Relaxed structures from a DFT study of these cases:
- tricarbonyl(trimethylenemethane)ruthenium adsorbed on a full inhibitor layer of trimethoxy(propyl)silane (bound by Si(nPr)(OMe)3 + H* → SiC5H13O2* + CH4O; 1.8 per nm²) on TiN(111), with a full layer of O in the places of the next N, and H on one O in three
- the reaction O-H* + Ru(tmm)(CO)3 → O-Ru(CO)3(tmm·H)* (Ru(tmm)(CO)3 = tricarbonyl(trimethylenemethane)ruthenium) at a full inhibitor layer of trimethoxy(propyl)silane (bound by Si(nPr)(OMe)3 + H* → SiC5H13O2* + CH4O; 1.8 per nm²) on TiN(111), with a full layer of O in the places of the next N, and H on one O in three
- the reaction [C5H13O2Si]* + Ru(tmm)(CO)3 → [C5H13O2Si]Ru(tmm)(CO)2* + CO (Ru(tmm)(CO)3 = tricarbonyl(trimethylenemethane)ruthenium) at a full inhibitor layer of trimethoxy(propyl)silane (bound by Si(nPr)(OMe)3 + H* → SiC5H13O2* + CH4O; 1.8 per nm²) on TiN(111), with a full layer of O in the places of the next N, and H on one O in three
- the reaction Ru(tmm)(CO)3 → Ru(tmm)(CO)2* + CO (Ru(tmm)(CO)3 = tricarbonyl(trimethylenemethane)ruthenium) at a full inhibitor layer of trimethoxy(propyl)silane (bound by Si(nPr)(OMe)3 + H* → SiC5H13O2* + CH4O; 1.8 per nm²) on TiN(111), with a full layer of O in the places of the next N, and H on one O in three
- tricarbonyl(trimethylenemethane)ruthenium adsorbed on a full inhibitor layer of trimethoxy(propyl)silane (bound by Si(nPr)(OMe)3 + H* → SiC5H13O2* + CH4O; 1.8 per nm²), less one molecule per cell, on TiN(111), with a full layer of O in the places of the next N, and H on one O in three
- the reaction O-H* + Ru(tmm)(CO)3 → O-Ru(CO)3(tmm·H)* (Ru(tmm)(CO)3 = tricarbonyl(trimethylenemethane)ruthenium) at a full inhibitor layer of trimethoxy(propyl)silane (bound by Si(nPr)(OMe)3 + H* → SiC5H13O2* + CH4O; 1.8 per nm²), less one molecule per cell, on TiN(111), with a full layer of O in the places of the next N, and H on one O in three
- the reaction [C5H13O2Si]* + Ru(tmm)(CO)3 → [C5H13O2Si]Ru(tmm)(CO)2* + CO (Ru(tmm)(CO)3 = tricarbonyl(trimethylenemethane)ruthenium) at a full inhibitor layer of trimethoxy(propyl)silane (bound by Si(nPr)(OMe)3 + H* → SiC5H13O2* + CH4O; 1.8 per nm²), less one molecule per cell, on TiN(111), with a full layer of O in the places of the next N, and H on one O in three
- the reaction Ru(tmm)(CO)3 → Ru(tmm)(CO)2* + CO (Ru(tmm)(CO)3 = tricarbonyl(trimethylenemethane)ruthenium) at a full inhibitor layer of trimethoxy(propyl)silane (bound by Si(nPr)(OMe)3 + H* → SiC5H13O2* + CH4O; 1.8 per nm²), less one molecule per cell, on TiN(111), with a full layer of O in the places of the next N, and H on one O in three

They can include metastable forms and reference structures, such as a clean host or a free molecule. Learned potentials proposed many of the starting structures, and made any amorphous part.

A slab (C17H37N63O49RuSi2Ti84), relaxed in r2SCAN+rVV10 with the first 84 atoms held:
253
Lattice="13.6884 0 0 -6.8442 11.8545 0 0 0 30" pbc="T T F"
O 4.563 0 6
O 1.629 0.565 6
O 12.385 1.129 6
O 9.452 1.694 6
O 6.518 2.258 6
O 3.585 2.823 6
O 0.652 3.387 6
O -2.281 3.952 6
O 8.474 4.516 6
O 5.541 5.081 6
O 2.607 5.645 6
O -0.326 6.21 6
O -3.259 6.774 6
O 7.496 7.339 6
O 4.563 7.903 6
O 1.63 8.467 6
O -1.304 9.032 6
O -4.237 9.597 6
O 6.518 10.161 6
O 3.585 10.726 6
O 0.652 11.29 6
Ti 9.126 0 6.95
Ti 6.192 0.565 6.95
Ti 3.259 1.129 6.95
Ti 0.326 1.694 6.95
Ti 11.081 2.258 6.95
Ti 8.148 2.823 6.95
Ti 5.215 3.387 6.95
Ti 2.281 3.952 6.95
Ti -0.652 4.516 6.95
Ti 10.103 5.081 6.95
Ti 7.17 5.645 6.95
Ti 4.237 6.21 6.95
Ti 1.304 6.774 6.95
Ti -1.63 7.339 6.95
Ti -4.563 7.903 6.95
Ti 6.192 8.467 6.95
Ti 3.259 9.032 6.95
Ti 0.326 9.597 6.95
Ti -2.607 10.161 6.95
Ti -5.541 10.726 6.95
Ti 5.215 11.29 6.95
N 0 0 8.169
N 10.755 0.565 8.169
N 7.822 1.129 8.169
N 4.889 1.694 8.169
N 1.956 2.258 8.169
N -0.978 2.823 8.169
N 9.777 3.387 8.169
N 6.844 3.952 8.169
N 3.911 4.516 8.169
N 0.978 5.081 8.169
N -1.956 5.645 8.169
N 8.8 6.21 8.169
N 5.866 6.774 8.169
N 2.933 7.339 8.169
N 0 7.903 8.169
N -2.933 8.467 8.169
N 7.822 9.032 8.169
N 4.889 9.597 8.169
N 1.956 10.161 8.169
N -0.978 10.726 8.169
N -3.911 11.29 8.169
Ti 4.563 0 9.389
Ti 1.629 0.565 9.389
Ti 12.385 1.129 9.389
Ti 9.452 1.694 9.389
Ti 6.518 2.258 9.389
Ti 3.585 2.823 9.389
Ti 0.652 3.387 9.389
Ti -2.281 3.952 9.389
Ti 8.474 4.516 9.389
Ti 5.541 5.081 9.389
Ti 2.607 5.645 9.389
Ti -0.326 6.21 9.389
Ti -3.259 6.774 9.389
Ti 7.496 7.339 9.389
Ti 4.563 7.903 9.389
Ti 1.63 8.467 9.389
Ti -1.304 9.032 9.389
Ti -4.237 9.597 9.389
Ti 6.518 10.161 9.389
Ti 3.585 10.726 9.389
Ti 0.652 11.29 9.389
N 6.199 0.563 10.61
N 3.266 1.124 10.617
N 0.323 1.696 10.613
N 11.082 2.253 10.612
N 8.148 2.821 10.615
N 5.216 3.389 10.611
N 2.284 3.949 10.612
N -0.649 4.511 10.609
N 10.108 5.082 10.616
N 7.174 5.651 10.612
N 4.238 6.207 10.61
N 1.303 6.777 10.614
N -1.622 7.339 10.614
N 9.125 7.899 10.612
N 6.193 8.471 10.611
N 3.268 9.031 10.615
N 0.327 9.598 10.61
N -2.607 10.155 10.612
N -5.538 10.728 10.617
N 5.217 11.289 10.616
N 2.282 11.849 10.61
Ti 10.742 0.567 11.846
Ti 7.841 1.123 11.836
Ti 4.908 1.69 11.83
Ti 1.956 2.244 11.815
Ti -0.99 2.825 11.848
Ti 9.781 3.385 11.824
Ti 6.857 3.958 11.834
Ti 0.986 5.085 11.824
Ti -1.942 5.646 11.843
Ti 5.861 6.786 11.839
Ti 2.938 7.342 11.825
Ti 0.012 7.909 11.845
Ti -2.932 8.459 11.843
Ti 7.827 9.029 11.839
Ti 1.957 10.147 11.842
Ti -0.979 10.729 11.842
Ti -3.896 11.284 11.84
Ti -6.838 11.852 11.843
Ti 3.908 4.516 11.853
Ti 8.804 6.198 11.855
Ti 4.898 9.593 11.851
N 1.629 0.566 13.072
N 12.404 1.13 13.059
N 9.457 1.698 13.074
N 6.513 2.257 13.059
N 3.589 2.83 13.058
N 0.664 3.386 13.068
N -2.27 3.945 13.062
N 8.482 4.523 13.066
N 5.541 5.063 13.051
N 2.615 5.639 13.059
N -0.33 6.199 13.064
N -3.267 6.776 13.063
N 7.508 7.329 13.071
N 4.561 7.899 13.075
N 1.621 8.459 13.062
N -1.29 9.016 13.069
N -4.234 9.609 13.07
N 6.504 10.152 13.075
N 3.6 10.723 13.061
N 0.658 11.308 13.066
N -2.291 11.851 13.063
Ti 3.273 1.195 14.227
Ti 11.123 2.211 14.24
Ti 8.115 2.856 14.176
Ti 10.17 5.085 14.195
Ti 4.287 6.176 14.238
Ti 1.3 6.715 14.185
Ti 3.217 9.052 14.194
Ti 0.34 9.669 14.247
Ti -2.553 10.113 14.244
Ti -5.608 10.706 14.25
Ti 6.12 0.532 14.257
Ti 0.337 1.697 14.322
Ti 5.22 3.394 14.326
Ti 2.272 3.95 14.307
Ti -0.645 4.513 14.311
Ti 7.099 5.626 14.251
Ti -1.699 7.312 14.268
Ti -4.553 7.98 14.265
Ti 6.249 8.417 14.26
Ti 5.231 11.361 14.275
Ti 2.33 11.803 14.254
O 3.911 4.504 15.249
O 0.016 0.01 15.271
O 10.745 0.561 15.28
O 4.908 1.7 15.262
O 1.964 2.256 15.266
O -0.969 2.824 15.254
O 6.862 3.945 15.263
O 0.988 5.082 15.27
O -1.942 5.634 15.286
O 5.863 6.773 15.274
O -2.935 8.459 15.271
O 7.826 9.032 15.265
O 1.961 10.145 15.266
O -0.977 10.726 15.268
O 7.824 1.125 15.359
O 8.798 6.2 15.359
O 0.006 7.913 15.355
O 4.891 9.591 15.37
O -3.903 11.286 15.376
O 9.776 3.389 15.48
O 2.93 7.322 15.479
H 7.931 1.363 16.304
H 8.848 5.978 16.309
H 0.215 7.911 16.31
H 4.706 9.459 16.322
H -3.87 11.294 16.348
Si 9.712 3.394 17.138
Si 2.888 7.351 17.14
H 4.44 0.935 17.407
H 11.392 1.683 17.38
H -0.259 6.06 17.427
H 2.668 1.38 17.545
H 4.853 6.014 17.532
H -2.905 6.521 17.492
H 2.751 10.683 17.544
O 8.379 2.531 17.57
H 6.318 2.596 17.6
H 3.439 5.006 17.579
O 1.316 7.383 17.636
O 3.554 8.781 17.593
H -1.61 3.243 17.698
O 9.451 4.94 17.651
C 11.198 2.624 17.908
C 3.829 5.97 17.922
O -1.626 8.962 17.877
C 3.541 0.936 18.013
H 7.103 4.121 18.027
O 7.234 10.133 18.025
C 7.162 3.039 18.133
C 0.562 6.264 18.118
H 1.177 5.365 18.183
C -3.268 5.815 18.241
C -2.451 9.662 18.245
C 2.932 9.881 18.263
C -5.392 10.37 18.37
H -2.418 5.252 18.633
H 1.982 9.576 18.705
H 3.61 10.225 19.046
H 9.936 6.351 19.059
H 0.165 6.518 19.103
Ru -3.683 10.848 19.129
H 7.12 2.766 19.19
H 5.701 0.252 19.41
C 3.663 0.991 19.434
C 11.051 2.358 19.41
H 12.611 0.859 19.483
C 3.835 6.045 19.455
H 10.218 1.667 19.574
H 1.533 1.258 19.729
H 4.281 3.942 19.744
H 5.696 4.994 19.794
H 2.809 6.007 19.838
H 4.241 7.01 19.775
H -0.533 2.486 19.892
H 10.787 3.279 19.945
C 4.78 0.283 19.98
C 12.33 1.778 20.004
C 4.645 4.916 20.081
C 2.438 0.849 20.158
C -3.869 9.696 20.63
H 4.879 0.208 21.056
H 12.222 1.55 21.066
H 2.472 0.787 21.239
H 4.593 4.938 21.172
O -3.97 9.024 21.553

A slab (C17H37N63O49RuSi2Ti84), relaxed in r2SCAN+rVV10 with the first 84 atoms held:
253
Lattice="13.6884 0 0 -6.8442 11.8545 0 0 0 30" pbc="T T F"
O 4.563 0 6
O 1.629 0.565 6
O 12.385 1.129 6
O 9.452 1.694 6
O 6.518 2.258 6
O 3.585 2.823 6
O 0.652 3.387 6
O -2.281 3.952 6
O 8.474 4.516 6
O 5.541 5.081 6
O 2.607 5.645 6
O -0.326 6.21 6
O -3.259 6.774 6
O 7.496 7.339 6
O 4.563 7.903 6
O 1.63 8.467 6
O -1.304 9.032 6
O -4.237 9.597 6
O 6.518 10.161 6
O 3.585 10.726 6
O 0.652 11.29 6
Ti 9.126 0 6.95
Ti 6.192 0.565 6.95
Ti 3.259 1.129 6.95
Ti 0.326 1.694 6.95
Ti 11.081 2.258 6.95
Ti 8.148 2.823 6.95
Ti 5.215 3.387 6.95
Ti 2.281 3.952 6.95
Ti -0.652 4.516 6.95
Ti 10.103 5.081 6.95
Ti 7.17 5.645 6.95
Ti 4.237 6.21 6.95
Ti 1.304 6.774 6.95
Ti -1.63 7.339 6.95
Ti -4.563 7.903 6.95
Ti 6.192 8.467 6.95
Ti 3.259 9.032 6.95
Ti 0.326 9.597 6.95
Ti -2.607 10.161 6.95
Ti -5.541 10.726 6.95
Ti 5.215 11.29 6.95
N 0 0 8.169
N 10.755 0.565 8.169
N 7.822 1.129 8.169
N 4.889 1.694 8.169
N 1.956 2.258 8.169
N -0.978 2.823 8.169
N 9.777 3.387 8.169
N 6.844 3.952 8.169
N 3.911 4.516 8.169
N 0.978 5.081 8.169
N -1.956 5.645 8.169
N 8.8 6.21 8.169
N 5.866 6.774 8.169
N 2.933 7.339 8.169
N 0 7.903 8.169
N -2.933 8.467 8.169
N 7.822 9.032 8.169
N 4.889 9.597 8.169
N 1.956 10.161 8.169
N -0.978 10.726 8.169
N -3.911 11.29 8.169
Ti 4.563 0 9.389
Ti 1.629 0.565 9.389
Ti 12.385 1.129 9.389
Ti 9.452 1.694 9.389
Ti 6.518 2.258 9.389
Ti 3.585 2.823 9.389
Ti 0.652 3.387 9.389
Ti -2.281 3.952 9.389
Ti 8.474 4.516 9.389
Ti 5.541 5.081 9.389
Ti 2.607 5.645 9.389
Ti -0.326 6.21 9.389
Ti -3.259 6.774 9.389
Ti 7.496 7.339 9.389
Ti 4.563 7.903 9.389
Ti 1.63 8.467 9.389
Ti -1.304 9.032 9.389
Ti -4.237 9.597 9.389
Ti 6.518 10.161 9.389
Ti 3.585 10.726 9.389
Ti 0.652 11.29 9.389
N 6.198 0.565 10.61
N 3.265 1.125 10.614
N 0.323 1.695 10.613
N 11.082 2.255 10.612
N 8.148 2.821 10.616
N 5.216 3.392 10.612
N 2.287 3.949 10.611
N -0.651 4.514 10.609
N 10.105 5.084 10.619
N 7.175 5.651 10.614
N 4.244 6.212 10.613
N 1.306 6.773 10.612
N -1.624 7.338 10.615
N 9.125 7.898 10.616
N 6.193 8.47 10.614
N 3.267 9.029 10.614
N 0.328 9.595 10.608
N -2.605 10.154 10.608
N -5.539 10.725 10.616
N 5.215 11.287 10.614
N 2.282 11.849 10.608
Ti 10.745 0.568 11.845
Ti 7.838 1.122 11.837
Ti 4.906 1.697 11.829
Ti 1.959 2.251 11.812
Ti -0.99 2.828 11.85
Ti 9.781 3.387 11.825
Ti 6.858 3.957 11.836
Ti 3.91 4.53 11.848
Ti 0.986 5.079 11.825
Ti -1.947 5.643 11.844
Ti 2.935 7.336 11.825
Ti 0.015 7.904 11.835
Ti -2.932 8.456 11.84
Ti 7.82 9.022 11.837
Ti 1.962 10.147 11.841
Ti -0.972 10.726 11.828
Ti -3.899 11.282 11.835
Ti 6.844 11.841 11.838
Ti 8.803 6.208 11.872
Ti 5.872 6.787 11.855
Ti 4.898 9.589 11.854
N 4.556 0.001 13.056
N 1.633 0.578 13.056
N 12.402 1.13 13.052
N 9.457 1.699 13.073
N 6.513 2.255 13.058
N 3.585 2.817 13.063
N 0.661 3.39 13.064
N -2.275 3.944 13.068
N 8.481 4.522 13.071
N 5.538 5.064 13.055
N 2.619 5.64 13.058
N -0.336 6.203 13.064
N -3.265 6.773 13.069
N 7.509 7.33 13.082
N 4.566 7.899 13.082
N 1.62 8.459 13.055
N -1.302 9.023 13.066
N -4.234 9.602 13.057
N 6.515 10.151 13.079
N 3.605 10.719 13.054
N 0.657 11.309 13.06
Ti 11.123 2.203 14.249
Ti 8.111 2.852 14.181
Ti 10.167 5.082 14.206
Ti 1.298 6.711 14.177
Ti 3.212 9.055 14.191
Ti 0.333 9.668 14.231
Ti -5.548 10.744 14.25
Ti 2.332 11.796 14.243
Ti 6.119 0.534 14.262
Ti 3.258 1.137 14.299
Ti 0.337 1.703 14.298
Ti 5.212 3.391 14.314
Ti 2.275 3.947 14.284
Ti -0.643 4.517 14.314
Ti 7.096 5.627 14.254
Ti 4.29 6.178 14.253
Ti -1.717 7.323 14.278
Ti -4.553 7.974 14.25
Ti 6.259 8.43 14.257
Ti -2.594 10.163 14.274
Ti 5.231 11.36 14.257
O 3.914 4.511 15.247
O -3.919 11.286 15.249
O 0.016 0.015 15.251
O 10.755 0.553 15.28
O 7.827 1.118 15.348
O 4.896 1.698 15.258
O 1.962 2.254 15.265
O -0.967 2.82 15.253
O 6.854 3.932 15.257
O 0.983 5.086 15.272
O -1.943 5.642 15.28
O 5.872 6.779 15.301
O -0.005 7.914 15.325
O -2.925 8.483 15.278
O 1.956 10.141 15.264
O -0.975 10.718 15.255
O 8.802 6.193 15.384
O 7.861 9.072 15.396
O 4.888 9.587 15.371
O 9.765 3.377 15.504
O 2.902 7.321 15.498
H 8.06 1.258 16.29
H 8.796 5.957 16.33
H 0.256 7.902 16.274
H 4.676 9.41 16.308
Si 9.701 3.397 17.155
H 2.32 4.348 17.228
Si 2.809 7.366 17.155
H 6.013 11.441 17.247
H -1.572 3.151 17.397
H 4.552 5.784 17.41
C -3.858 10.513 17.447
H 4.578 3.351 17.482
H 6.711 5.094 17.457
H 3.275 10.805 17.548
H 1.185 0.975 17.608
O 8.995 1.954 17.557
O 1.226 7.57 17.585
O 3.571 8.763 17.606
Ru 8.237 9.306 17.603
O 8.706 4.601 17.676
H -2.135 4.766 17.742
H 0.282 5.716 17.717
O -2.893 11.018 17.783
H 6.99 3.422 17.916
C 11.342 3.706 17.934
C -4.129 8.02 17.887
C 3.627 5.929 17.98
C 6.356 10.762 18.018
C 7.335 4.444 18.067
C 2.914 4.572 18.115
C 6.942 8.013 18.146
H 1.861 9.874 18.066
C 2.946 9.942 18.132
O -3.326 7.259 18.192
C 3.914 3.447 18.343
C 0.404 6.634 18.296
H -0.57 7.102 18.44
H 5.665 10 18.355
H 3.412 2.486 18.47
C 1.216 0.621 18.642
O 6.265 7.293 18.72
H 7.75 0.953 18.839
C -6.238 11.111 18.795
C 8.684 1.517 18.877
H 2.238 0.66 19.011
H 2.213 4.612 18.954
H 3.951 6.274 18.968
H 7.242 4.722 19.119
H 0.621 1.313 19.246
H 4.523 3.636 19.234
H 3.248 10.061 19.176
H 9.48 0.87 19.25
H 0.842 6.406 19.268
C 11.411 3.416 19.438
H -0.126 3.665 19.525
H 11.38 2.333 19.6
H 8.558 2.357 19.564
C -5.642 10.099 19.627
H 10.537 3.831 19.954
H -1.041 5.078 20.049
C -1.016 3.987 20.073
H 7.394 9.447 20.198
H -4.732 10.369 20.153
H -0.907 3.677 21.115

A slab (C17H37N63O49RuSi2Ti84), relaxed in r2SCAN+rVV10 with the first 84 atoms held:
253
Lattice="13.6884 0 0 -6.8442 11.8545 0 0 0 30" pbc="T T F"
O 4.563 0 6
O 1.629 0.565 6
O 12.385 1.129 6
O 9.452 1.694 6
O 6.518 2.258 6
O 3.585 2.823 6
O 0.652 3.387 6
O -2.281 3.952 6
O 8.474 4.516 6
O 5.541 5.081 6
O 2.607 5.645 6
O -0.326 6.21 6
O -3.259 6.774 6
O 7.496 7.339 6
O 4.563 7.903 6
O 1.63 8.467 6
O -1.304 9.032 6
O -4.237 9.597 6
O 6.518 10.161 6
O 3.585 10.726 6
O 0.652 11.29 6
Ti 9.126 0 6.95
Ti 6.192 0.565 6.95
Ti 3.259 1.129 6.95
Ti 0.326 1.694 6.95
Ti 11.081 2.258 6.95
Ti 8.148 2.823 6.95
Ti 5.215 3.387 6.95
Ti 2.281 3.952 6.95
Ti -0.652 4.516 6.95
Ti 10.103 5.081 6.95
Ti 7.17 5.645 6.95
Ti 4.237 6.21 6.95
Ti 1.304 6.774 6.95
Ti -1.63 7.339 6.95
Ti -4.563 7.903 6.95
Ti 6.192 8.467 6.95
Ti 3.259 9.032 6.95
Ti 0.326 9.597 6.95
Ti -2.607 10.161 6.95
Ti -5.541 10.726 6.95
Ti 5.215 11.29 6.95
N 0 0 8.169
N 10.755 0.565 8.169
N 7.822 1.129 8.169
N 4.889 1.694 8.169
N 1.956 2.258 8.169
N -0.978 2.823 8.169
N 9.777 3.387 8.169
N 6.844 3.952 8.169
N 3.911 4.516 8.169
N 0.978 5.081 8.169
N -1.956 5.645 8.169
N 8.8 6.21 8.169
N 5.866 6.774 8.169
N 2.933 7.339 8.169
N 0 7.903 8.169
N -2.933 8.467 8.169
N 7.822 9.032 8.169
N 4.889 9.597 8.169
N 1.956 10.161 8.169
N -0.978 10.726 8.169
N -3.911 11.29 8.169
Ti 4.563 0 9.389
Ti 1.629 0.565 9.389
Ti 12.385 1.129 9.389
Ti 9.452 1.694 9.389
Ti 6.518 2.258 9.389
Ti 3.585 2.823 9.389
Ti 0.652 3.387 9.389
Ti -2.281 3.952 9.389
Ti 8.474 4.516 9.389
Ti 5.541 5.081 9.389
Ti 2.607 5.645 9.389
Ti -0.326 6.21 9.389
Ti -3.259 6.774 9.389
Ti 7.496 7.339 9.389
Ti 4.563 7.903 9.389
Ti 1.63 8.467 9.389
Ti -1.304 9.032 9.389
Ti -4.237 9.597 9.389
Ti 6.518 10.161 9.389
Ti 3.585 10.726 9.389
Ti 0.652 11.29 9.389
N 6.2 0.565 10.609
N 3.266 1.124 10.616
N 0.322 1.696 10.612
N 11.081 2.254 10.611
N 8.149 2.821 10.615
N 5.217 3.391 10.612
N 2.285 3.948 10.61
N -0.65 4.514 10.608
N 10.104 5.083 10.619
N 7.174 5.65 10.615
N 4.242 6.209 10.614
N 1.305 6.776 10.613
N -1.625 7.339 10.614
N 9.123 7.898 10.614
N 6.194 8.47 10.613
N 3.269 9.03 10.616
N 0.328 9.597 10.608
N -2.607 10.155 10.61
N -5.538 10.725 10.617
N 5.216 11.287 10.615
N 2.282 11.849 10.608
Ti 10.742 0.567 11.843
Ti 7.842 1.123 11.836
Ti 4.906 1.689 11.832
Ti 1.957 2.243 11.816
Ti -0.991 2.828 11.845
Ti 9.78 3.387 11.826
Ti 6.86 3.955 11.836
Ti 0.989 5.083 11.822
Ti -1.947 5.643 11.84
Ti 2.937 7.337 11.826
Ti 0.012 7.908 11.839
Ti -2.938 8.46 11.842
Ti 7.824 9.026 11.846
Ti 1.961 10.147 11.84
Ti -0.976 10.73 11.833
Ti -3.899 11.283 11.839
Ti -6.839 11.847 11.837
Ti 3.907 4.52 11.854
Ti 8.801 6.205 11.868
Ti 5.87 6.79 11.852
Ti 4.901 9.59 11.856
N 1.633 0.573 13.065
N 12.402 1.13 13.053
N 9.458 1.698 13.073
N 6.514 2.258 13.059
N 3.591 2.828 13.059
N 0.662 3.388 13.062
N -2.275 3.945 13.064
N 8.481 4.521 13.071
N 5.54 5.066 13.057
N 2.618 5.64 13.058
N -0.334 6.2 13.06
N -3.267 6.774 13.069
N 7.509 7.331 13.083
N 4.561 7.898 13.083
N 1.624 8.458 13.057
N -1.29 9.015 13.061
N -4.233 9.607 13.067
N 6.503 10.15 13.075
N 3.601 10.719 13.058
N 0.661 11.307 13.059
N -2.291 11.853 13.062
Ti 3.276 1.198 14.25
Ti 11.119 2.209 14.247
Ti 8.119 2.85 14.188
Ti 10.163 5.081 14.208
Ti 1.3 6.711 14.181
Ti 3.213 9.051 14.204
Ti 0.342 9.665 14.236
Ti -2.547 10.12 14.241
Ti -5.596 10.718 14.224
Ti 2.331 11.801 14.249
Ti 6.13 0.537 14.251
Ti 0.338 1.702 14.309
Ti 5.218 3.393 14.327
Ti 2.273 3.951 14.291
Ti -0.644 4.514 14.305
Ti 7.101 5.629 14.256
Ti 4.283 6.182 14.252
Ti -1.709 7.314 14.277
Ti -4.561 7.976 14.265
Ti 6.251 8.424 14.267
Ti 5.229 11.36 14.264
O 0.008 0.02 15.249
O -0.968 2.826 15.246
O 3.915 4.506 15.243
O 10.754 0.556 15.274
O 4.907 1.696 15.261
O 1.958 2.253 15.263
O 6.855 3.934 15.253
O 0.98 5.082 15.268
O -1.939 5.64 15.272
O 5.866 6.771 15.286
O -0.004 7.913 15.325
O -2.923 8.475 15.252
O 1.956 10.145 15.262
O -0.969 10.721 15.253
O -3.891 11.276 15.348
O 7.832 1.121 15.363
O 8.804 6.203 15.378
O 7.831 9.076 15.368
O 4.889 9.59 15.369
O 9.774 3.371 15.498
O 2.902 7.317 15.494
H 8.03 1.231 16.317
H 8.784 6.003 16.336
H 0.266 7.873 16.276
H 4.743 9.444 16.325
H -4.02 11.158 16.313
H 1.385 0.409 17.188
Si 9.714 3.419 17.159
H 2.349 4.381 17.236
Si 2.814 7.367 17.163
H -1.762 4.342 17.265
H 12.184 1.76 17.411
H 4.586 5.804 17.391
H 5.941 11.318 17.363
H 4.569 3.315 17.511
H 6.69 5.08 17.517
O 9.028 1.983 17.611
O 8.702 4.632 17.614
O 1.218 7.527 17.564
O 3.534 8.782 17.589
H 3.261 10.823 17.601
H 0.439 3.211 17.748
Ru 8.025 9.335 17.656
C 5.267 0.022 17.796
H 0.295 5.673 17.789
C -3.972 8.515 17.844
H 7.034 3.39 17.865
C 11.36 3.696 17.943
O 6.367 0.191 17.982
C 3.67 5.947 17.975
H 1.813 9.89 18.018
C -5.14 11.57 17.959
C 7.353 4.414 18.06
C 2.943 4.601 18.124
C 2.895 9.943 18.134
C 7.033 7.864 18.215
O -2.992 8.03 18.211
C 6.285 10.696 18.18
C 12.183 2.439 18.266
C 0.394 6.621 18.319
C 3.906 3.447 18.368
H -0.584 7.086 18.424
H -4.173 11.762 18.409
H 3.361 2.51 18.511
C -0.072 2.802 18.623
H 5.533 10.198 18.779
C -6.151 10.996 18.785
H 11.204 4.291 18.852
O 6.403 7.134 18.85
C 8.917 1.675 19.005
H 0.494 1.934 18.964
H 2.237 4.66 18.956
H 4.014 6.3 18.953
H 11.721 1.891 19.094
H 7.298 4.635 19.127
H 9.248 0.649 19.163
H 3.151 10.021 19.194
H 7.88 1.775 19.324
H 4.519 3.626 19.257
H 0.826 6.452 19.307
H -0.047 3.556 19.416
H 9.539 2.341 19.609
C -5.668 10.004 19.705
H -4.679 10.135 20.13
H 7.309 9.484 20.335
